Relaxed structures from a DFT study of Sb on Si's site at the 30° Shockley partial in Si (Fd-3m)

They can include metastable forms and reference structures, such as a clean host or a free molecule. Learned potentials proposed many of the starting structures, and made any amorphous part.

The defect in the dipole's cell (SbSi575, net moment 0.7 μB), relaxed in r2SCAN:
576
Lattice="20.5541 -18.8822 0.9265 19.5229 18.8822 -0.7957 0 0 15.3992" pbc="T T T"
Si 11.998 9.018 -0.315
Si 27.567 9.824 -0.266
Si 16.5 5.886 -0.152
Si 25.38 6.673 -0.18
Si 25.362 9.021 -0.187
Si 14.237 9.802 -0.201
Si 14.269 12.169 -0.179
Si 21.015 2.741 -0.051
Si 16.55 3.53 -0.086
Si 23.223 3.531 -0.077
Si 23.171 5.883 -0.129
Si 18.725 6.665 -0.125
Si 18.709 9.021 -0.139
Si 20.932 9.804 -0.136
Si 20.942 12.161 -0.105
Si 16.51 12.95 -0.114
Si 23.161 12.948 -0.132
Si 23.197 15.304 -0.065
Si 16.572 15.309 -0.039
Si 18.812 16.106 -0.015
Si 12.38 -0.412 0.142
Si 18.912 -0.398 0.081
Si 14.551 0.388 0.069
Si 21.116 0.388 0.059
Si 12.423 -2.779 0.267
Si 25.746 -2.737 0.252
Si 28.05 -6.698 0.406
Si 10.289 -6.035 0.435
Si 10.285 -3.727 0.437
Sb 30.34 -3.44 0.403
Si 30.324 -6.039 0.52
Si 8.049 -6.727 0.555
Si 5.88 -2.775 0.671
Si 5.953 -0.394 0.849
Si 32.803 -2.66 0.858
Si 3.789 0.408 0.942
Si 39.556 -0.408 1.068
Si 37.367 0.4 1.121
Si 4.065 2.762 1.164
Si 6.333 3.526 1.246
Si 32.852 -0.326 1.289
Si 6.376 5.889 1.322
Si 33.118 3.61 1.433
Si 33.135 5.95 1.478
Si 8.626 6.638 1.521
Si 30.909 2.873 1.648
Si 28.7 6.717 1.605
Si 28.689 9.055 1.63
Si 10.882 9.805 1.594
Si 9.186 -0.625 1.717
Si 10.95 2.692 1.681
Si 13.137 5.874 1.682
Si 26.503 5.901 1.732
Si 15.36 9.026 1.738
Si 24.254 9.799 1.748
Si 24.345 2.747 1.846
Si 13.174 3.512 1.763
Si 26.542 3.549 1.781
Si 19.842 5.88 1.808
Si 15.367 6.664 1.758
Si 22.059 6.663 1.797
Si 22.038 9.016 1.786
Si 17.592 9.806 1.783
Si 24.255 12.147 1.774
Si 17.612 12.165 1.814
Si 19.841 12.951 1.829
Si 28.817 -0.341 1.943
Si 24.472 0.394 1.936
Si 17.678 2.743 1.861
Si 19.895 3.526 1.865
Si 19.894 15.308 1.903
Si 22.118 16.106 1.884
Si 15.596 -0.401 2.043
Si 22.267 -0.399 1.974
Si 11.246 0.366 2.039
Si 17.801 0.391 2.003
Si 17.967 -16.112 2.095
Si 20.193 -15.318 2.079
Si 20.174 -3.535 2.114
Si 15.725 -2.754 2.13
Si 22.39 -2.751 2.12
Si 20.241 -12.961 2.152
Si 15.823 -12.155 2.204
Si 22.47 -12.179 2.169
Si 15.822 -9.807 2.23
Si 22.485 -9.819 2.199
Si 18.038 -9.025 2.194
Si 24.718 -9.044 2.248
Si 18.014 -6.672 2.181
Si 24.703 -6.681 2.226
Si 13.57 -5.905 2.244
Si 20.231 -5.889 2.172
Si 13.527 -3.552 2.193
Si 26.863 -3.536 2.225
Si 11.388 -9.064 2.348
Si 26.936 -5.897 2.311
Si 9.17 -2.885 2.328
Si 30.895 0.613 2.268
Si 29.198 -9.863 2.408
Si 11.375 -6.726 2.371
Si 29.042 -2.643 2.438
Si 31.469 -6.702 2.505
Si 6.943 -5.958 2.499
Si 6.963 -3.619 2.546
Si 33.714 -5.921 2.667
Si 7.257 0.363 2.699
Si 33.794 -3.559 2.788
Si 36.049 -2.773 2.832
Si 2.719 -0.407 2.86
Si 0.53 0.399 2.913
Si 36.301 -0.415 3.043
Si 34.144 0.404 3.147
Si 7.478 2.703 3.154
Si 34.207 2.781 3.313
Si 32.029 6.718 3.423
Si 9.749 3.428 3.538
Si 29.791 3.717 3.539
Si 9.753 5.818 3.48
Si 29.789 6.026 3.541
Si 12 9.01 3.546
Si 11.991 6.634 3.585
Si 27.582 9.809 3.583
Si 14.317 2.733 3.729
Si 27.646 2.786 3.711
Si 16.494 5.882 3.699
Si 23.181 5.883 3.719
Si 18.72 6.664 3.725
Si 25.391 6.676 3.666
Si 18.708 9.02 3.71
Si 25.368 9.025 3.661
Si 14.235 9.805 3.654
Si 20.931 9.806 3.714
Si 14.26 12.174 3.685
Si 20.948 12.163 3.743
Si 16.502 12.95 3.744
Si 23.169 12.95 3.715
Si 27.685 0.424 3.845
Si 21.024 2.742 3.797
Si 16.542 3.525 3.766
Si 23.231 3.529 3.77
Si 16.569 15.309 3.832
Si 23.218 15.308 3.78
Si 18.803 16.106 3.846
Si 18.953 -0.395 3.919
Si 25.519 -0.396 3.907
Si 21.157 0.39 3.897
Si 21.277 -16.115 3.997
Si 16.891 -15.307 4.045
Si 23.519 -15.322 4.023
Si 19.054 -2.749 4.029
Si 12.226 -0.43 4.048
Si 14.439 0.385 3.95
Si 16.921 -12.952 4.112
Si 23.576 -12.963 4.097
Si 19.14 -12.169 4.086
Si 19.145 -9.813 4.116
Si 21.369 -9.032 4.121
Si 21.347 -6.677 4.106
Si 16.902 -5.891 4.107
Si 23.573 -5.898 4.136
Si 16.847 -3.539 4.054
Si 23.51 -3.542 4.07
Si 12.415 -2.775 4.124
Si 25.726 -2.744 4.117
Si 25.818 -12.191 4.164
Si 12.509 -9.832 4.244
Si 25.842 -9.824 4.187
Si 14.714 -9.028 4.165
Si 14.693 -6.679 4.157
Si 28.083 -9.047 4.304
Si 28.089 -6.669 4.259
Si 10.245 -5.915 4.293
Si 10.225 -3.554 4.3
Si 30.355 -3.463 4.321
Si 8.047 -6.727 4.406
Si 30.326 -5.851 4.364
Si 5.92 -2.793 4.514
Si 6.133 -0.432 4.637
Si 32.638 -2.725 4.671
Si 3.926 0.391 4.746
Si 30.935 0.611 4.722
Si 32.991 -0.395 5.031
Si 39.499 -0.407 4.96
Si 37.308 0.399 5.027
Si 4.084 2.755 5.003
Si 6.347 3.517 5.079
Si 6.386 5.885 5.163
Si 33.133 3.619 5.257
Si 33.14 5.955 5.325
Si 30.933 2.866 5.37
Si 8.632 6.642 5.366
Si 10.876 9.835 5.435
Si 10.923 2.677 5.546
Si 13.129 5.861 5.538
Si 28.696 6.722 5.503
Si 28.688 9.058 5.503
Si 13.159 3.495 5.619
Si 26.534 3.556 5.636
Si 26.497 5.906 5.591
Si 15.361 6.657 5.61
Si 22.06 6.663 5.642
Si 15.359 9.02 5.588
Si 22.038 9.015 5.633
Si 17.592 9.801 5.633
Si 24.252 9.798 5.596
Si 24.251 12.146 5.628
Si 28.981 -0.355 5.686
Si 17.682 2.745 5.707
Si 24.34 2.747 5.704
Si 19.897 3.528 5.711
Si 19.844 5.881 5.655
Si 17.616 12.16 5.662
Si 19.845 12.95 5.677
Si 19.904 15.307 5.749
Si 22.13 16.107 5.726
Si 15.63 -0.402 5.847
Si 17.825 0.393 5.824
Si 24.439 0.394 5.829
Si 20.186 -15.317 5.937
Si 22.243 -0.4 5.853
Si 17.959 -16.113 5.956
Si 20.237 -12.959 6.005
Si 22.467 -12.173 6.022
Si 22.486 -9.814 6.049
Si 18.038 -9.024 6.045
Si 18.012 -6.672 6.035
Si 20.229 -5.89 6.025
Si 13.533 -3.556 6.041
Si 20.169 -3.536 5.967
Si 15.729 -2.755 5.971
Si 22.382 -2.752 5.975
Si 11.091 0.347 5.989
Si 15.828 -12.152 6.05
Si 15.823 -9.804 6.08
Si 24.72 -9.035 6.099
Si 24.712 -6.672 6.075
Si 13.576 -5.908 6.086
Si 26.913 -3.515 6.064
Si 29.148 -2.686 6.147
Si 11.388 -9.067 6.173
Si 11.379 -6.731 6.172
Si 26.946 -5.881 6.152
Si 29.202 -9.858 6.254
Si 31.448 -6.665 6.327
Si 9.145 -2.874 6.306
Si 6.937 -5.961 6.354
Si 6.946 -3.624 6.425
Si 33.692 -5.9 6.523
Si 33.737 -3.531 6.613
Si 36.001 -2.764 6.681
Si 2.781 -0.406 6.658
Si 0.59 0.399 6.724
Si 7.092 0.393 6.652
Si 36.158 -0.4 6.935
Si 9.143 -0.622 6.962
Si 33.952 0.424 7.046
Si 7.449 2.722 7.023
Si 34.161 2.787 7.166
Si 9.746 5.827 7.332
Si 32.03 6.72 7.271
Si 9.733 3.439 7.394
Si 29.848 3.547 7.374
Si 29.831 5.908 7.383
Si 11.985 6.644 7.431
Si 11.994 9.024 7.384
Si 27.567 9.824 7.433
Si 27.656 2.771 7.548
Si 16.5 5.886 7.548
Si 25.378 6.678 7.518
Si 25.361 9.024 7.512
Si 14.233 9.808 7.499
Si 14.261 12.175 7.521
Si 27.842 0.426 7.624
Si 14.332 2.731 7.574
Si 21.014 2.742 7.648
Si 16.55 3.53 7.614
Si 23.221 3.532 7.621
Si 23.17 5.884 7.57
Si 18.725 6.665 7.575
Si 18.71 9.021 7.561
Si 20.933 9.804 7.564
Si 20.943 12.16 7.595
Si 23.161 12.948 7.568
Si 16.504 12.951 7.585
Si 23.2 15.303 7.635
Si 25.631 -0.394 7.725
Si 16.564 15.311 7.661
Si 18.806 16.106 7.685
Si 21.292 -16.115 7.841
Si 12.38 -0.413 7.842
Si 18.91 -0.397 7.779
Si 14.552 0.386 7.769
Si 21.114 0.389 7.756
Si 16.864 -15.315 7.899
Si 23.532 -15.324 7.863
Si 23.582 -12.964 7.941
Si 19.133 -12.172 7.938
Si 16.836 -3.537 7.906
Si 23.527 -3.536 7.912
Si 19.041 -2.75 7.879
Si 25.752 -2.744 7.949
Si 16.91 -12.957 7.964
Si 25.825 -12.195 8.008
Si 19.145 -9.815 7.966
Si 25.845 -9.826 8.033
Si 14.707 -9.031 8.015
Si 21.369 -9.032 7.971
Si 14.682 -6.682 8.009
Si 21.353 -6.674 7.954
Si 16.892 -5.891 7.959
Si 23.579 -5.893 7.983
Si 12.423 -2.779 7.967
Si 12.494 -9.816 8.094
Si 28.088 -6.664 8.104
Si 10.289 -6.035 8.135
Si 10.285 -3.727 8.136
Si 30.332 -3.447 8.139
Si 28.084 -9.044 8.15
Si 30.322 -5.839 8.209
Si 8.049 -6.727 8.254
Si 5.882 -2.775 8.371
Si 32.6 -2.714 8.533
Si 5.954 -0.394 8.549
Si 3.791 0.409 8.642
Si 39.554 -0.408 8.768
Si 37.364 0.399 8.821
Si 4.066 2.763 8.863
Si 6.334 3.528 8.945
Si 32.823 -0.372 8.981
Si 6.378 5.892 9.02
Si 33.116 3.612 9.131
Si 33.135 5.951 9.178
Si 8.627 6.644 9.219
Si 30.906 2.88 9.345
Si 28.699 6.719 9.304
Si 28.689 9.057 9.329
Si 10.876 9.834 9.281
Si 9.187 -0.626 9.417
Si 10.95 2.692 9.38
Si 13.138 5.872 9.378
Si 26.501 5.907 9.428
Si 15.359 9.028 9.435
Si 24.254 9.8 9.448
Si 24.344 2.748 9.544
Si 13.175 3.511 9.461
Si 26.538 3.557 9.471
Si 19.842 5.88 9.508
Si 15.367 6.666 9.457
Si 22.059 6.664 9.497
Si 22.039 9.016 9.485
Si 17.592 9.807 9.482
Si 24.256 12.148 9.474
Si 17.611 12.166 9.511
Si 19.84 12.951 9.528
Si 28.827 -0.369 9.629
Si 24.469 0.395 9.628
Si 17.678 2.743 9.561
Si 19.894 3.527 9.564
Si 19.896 15.308 9.598
Si 22.12 16.106 9.582
Si 15.596 -0.401 9.742
Si 22.265 -0.398 9.671
Si 11.247 0.366 9.739
Si 17.801 0.391 9.703
Si 17.966 -16.114 9.795
Si 20.192 -15.318 9.779
Si 20.169 -3.535 9.81
Si 15.725 -2.754 9.83
Si 22.383 -2.75 9.81
Si 20.24 -12.961 9.851
Si 15.823 -12.155 9.904
Si 22.47 -12.178 9.868
Si 15.822 -9.806 9.929
Si 22.486 -9.819 9.898
Si 18.038 -9.025 9.893
Si 24.719 -9.042 9.945
Si 18.014 -6.672 9.881
Si 24.706 -6.68 9.923
Si 13.571 -5.905 9.943
Si 20.231 -5.889 9.87
Si 13.527 -3.552 9.894
Si 26.896 -3.529 9.91
Si 30.89 0.62 9.95
Si 11.387 -9.063 10.047
Si 26.937 -5.891 9.998
Si 9.171 -2.885 10.028
Si 29.118 -2.698 9.978
Si 29.201 -9.856 10.101
Si 11.376 -6.725 10.071
Si 31.453 -6.665 10.164
Si 6.944 -5.958 10.199
Si 6.964 -3.619 10.246
Si 33.7 -5.906 10.363
Si 33.748 -3.541 10.44
Si 7.257 0.363 10.398
Si 36.017 -2.772 10.518
Si 2.72 -0.407 10.559
Si 0.53 0.399 10.611
Si 36.291 -0.417 10.739
Si 34.126 0.387 10.83
Si 7.478 2.703 10.852
Si 34.201 2.768 11.006
Si 32.028 6.721 11.121
Si 9.749 3.429 11.237
Si 29.79 3.722 11.236
Si 9.753 5.82 11.176
Si 29.788 6.029 11.24
Si 12 9.013 11.225
Si 11.991 6.636 11.277
Si 14.234 9.809 11.35
Si 27.582 9.809 11.283
Si 14.317 2.733 11.428
Si 27.642 2.795 11.396
Si 16.494 5.882 11.398
Si 23.181 5.883 11.418
Si 18.72 6.664 11.425
Si 25.391 6.676 11.366
Si 18.708 9.021 11.409
Si 25.368 9.025 11.362
Si 20.932 9.806 11.413
Si 14.258 12.18 11.373
Si 20.948 12.163 11.441
Si 16.501 12.952 11.44
Si 23.17 12.95 11.415
Si 27.672 0.435 11.503
Si 21.024 2.743 11.497
Si 16.542 3.525 11.465
Si 23.231 3.53 11.469
Si 16.567 15.311 11.509
Si 23.218 15.307 11.479
Si 18.802 16.106 11.536
Si 18.953 -0.395 11.618
Si 25.511 -0.393 11.601
Si 21.157 0.391 11.595
Si 21.278 -16.115 11.696
Si 16.885 -15.312 11.743
Si 23.52 -15.322 11.722
Si 19.055 -2.748 11.728
Si 12.227 -0.43 11.748
Si 14.44 0.385 11.65
Si 16.918 -12.955 11.81
Si 23.576 -12.963 11.796
Si 19.138 -12.171 11.785
Si 19.144 -9.814 11.814
Si 21.368 -9.034 11.819
Si 21.347 -6.677 11.805
Si 16.903 -5.891 11.807
Si 23.573 -5.899 11.831
Si 16.848 -3.539 11.754
Si 23.502 -3.543 11.757
Si 12.416 -2.775 11.824
Si 25.715 -2.743 11.78
Si 25.818 -12.191 11.862
Si 12.509 -9.831 11.943
Si 25.842 -9.824 11.884
Si 14.714 -9.026 11.864
Si 14.693 -6.678 11.856
Si 28.088 -6.668 11.946
Si 30.355 -3.462 11.938
Si 28.083 -9.047 11.999
Si 10.245 -5.915 11.993
Si 30.325 -5.85 12.049
Si 10.226 -3.554 12.001
Si 8.047 -6.727 12.107
Si 5.921 -2.794 12.213
Si 6.133 -0.432 12.336
Si 32.631 -2.725 12.361
Si 3.926 0.39 12.445
Si 30.936 0.622 12.401
Si 32.983 -0.395 12.728
Si 39.497 -0.408 12.656
Si 37.306 0.4 12.719
Si 4.084 2.754 12.702
Si 6.347 3.516 12.778
Si 33.133 3.621 12.949
Si 6.385 5.883 12.861
Si 33.141 5.957 13.022
Si 30.933 2.871 13.067
Si 8.632 6.639 13.063
Si 10.882 9.812 13.124
Si 10.922 2.678 13.245
Si 13.128 5.863 13.234
Si 28.697 6.721 13.204
Si 28.689 9.058 13.204
Si 13.159 3.497 13.317
Si 26.536 3.553 13.331
Si 26.498 5.904 13.29
Si 15.361 6.657 13.308
Si 22.061 6.663 13.342
Si 15.359 9.02 13.283
Si 22.038 9.015 13.333
Si 17.592 9.802 13.332
Si 24.253 9.797 13.297
Si 24.251 12.145 13.328
Si 28.956 -0.293 13.352
Si 17.682 2.745 13.406
Si 24.34 2.749 13.403
Si 19.898 3.528 13.411
Si 19.844 5.881 13.354
Si 17.616 12.161 13.358
Si 19.845 12.95 13.375
Si 19.901 15.307 13.443
Si 22.128 16.106 13.423
Si 15.631 -0.401 13.547
Si 17.826 0.393 13.524
Si 24.436 0.396 13.525
Si 20.186 -15.317 13.635
Si 29.028 -2.623 13.638
Si 22.242 -0.4 13.551
Si 17.958 -16.113 13.653
Si 20.236 -12.96 13.704
Si 15.828 -12.151 13.749
Si 22.466 -12.175 13.721
Si 22.484 -9.815 13.748
Si 18.039 -9.023 13.744
Si 18.013 -6.671 13.735
Si 20.23 -5.89 13.724
Si 13.534 -3.556 13.742
Si 20.171 -3.536 13.666
Si 26.849 -3.526 13.739
Si 15.73 -2.754 13.671
Si 22.386 -2.751 13.671
Si 11.091 0.347 13.689
Si 15.824 -9.803 13.78
Si 24.719 -9.039 13.796
Si 24.707 -6.676 13.773
Si 13.576 -5.908 13.786
Si 26.943 -5.891 13.839
Si 29.201 -9.862 13.948
Si 11.388 -9.067 13.873
Si 11.379 -6.731 13.872
Si 31.465 -6.693 13.992
Si 9.144 -2.874 14.006
Si 6.937 -5.961 14.054
Si 6.945 -3.624 14.125
Si 33.701 -5.905 14.225
Si 33.774 -3.534 14.28
Si 36.028 -2.762 14.368
Si 2.78 -0.406 14.356
Si 0.588 0.398 14.422
Si 7.092 0.392 14.351
Si 36.162 -0.397 14.632
Si 9.143 -0.622 14.662
Si 33.959 0.437 14.731
Si 7.449 2.722 14.723
Si 34.164 2.797 14.86
Si 9.746 5.826 15.032
Si 32.03 6.718 14.97
Si 9.733 3.438 15.093
Si 29.851 3.543 15.075
Si 29.832 5.905 15.084
Si 11.986 6.64 15.131
Si 27.656 2.774 15.249
Si 27.832 0.428 15.323
Si 14.331 2.733 15.274
Si 25.623 -0.39 15.423
Si 21.29 -16.117 15.539
Si 16.868 -15.311 15.597
Si 23.53 -15.327 15.562
Si 23.578 -12.969 15.64
Si 19.134 -12.171 15.637
Si 16.839 -3.537 15.606
Si 23.523 -3.536 15.614
Si 19.046 -2.75 15.58
Si 16.911 -12.955 15.662
Si 25.821 -12.205 15.707
Si 19.146 -9.814 15.665
Si 25.834 -9.839 15.732
Si 14.708 -9.032 15.715
Si 21.37 -9.031 15.67
Si 14.682 -6.682 15.709
Si 21.353 -6.674 15.654
Si 16.893 -5.89 15.658
Si 23.58 -5.894 15.683
Si 12.494 -9.818 15.794
Si 28.074 -9.072 15.85
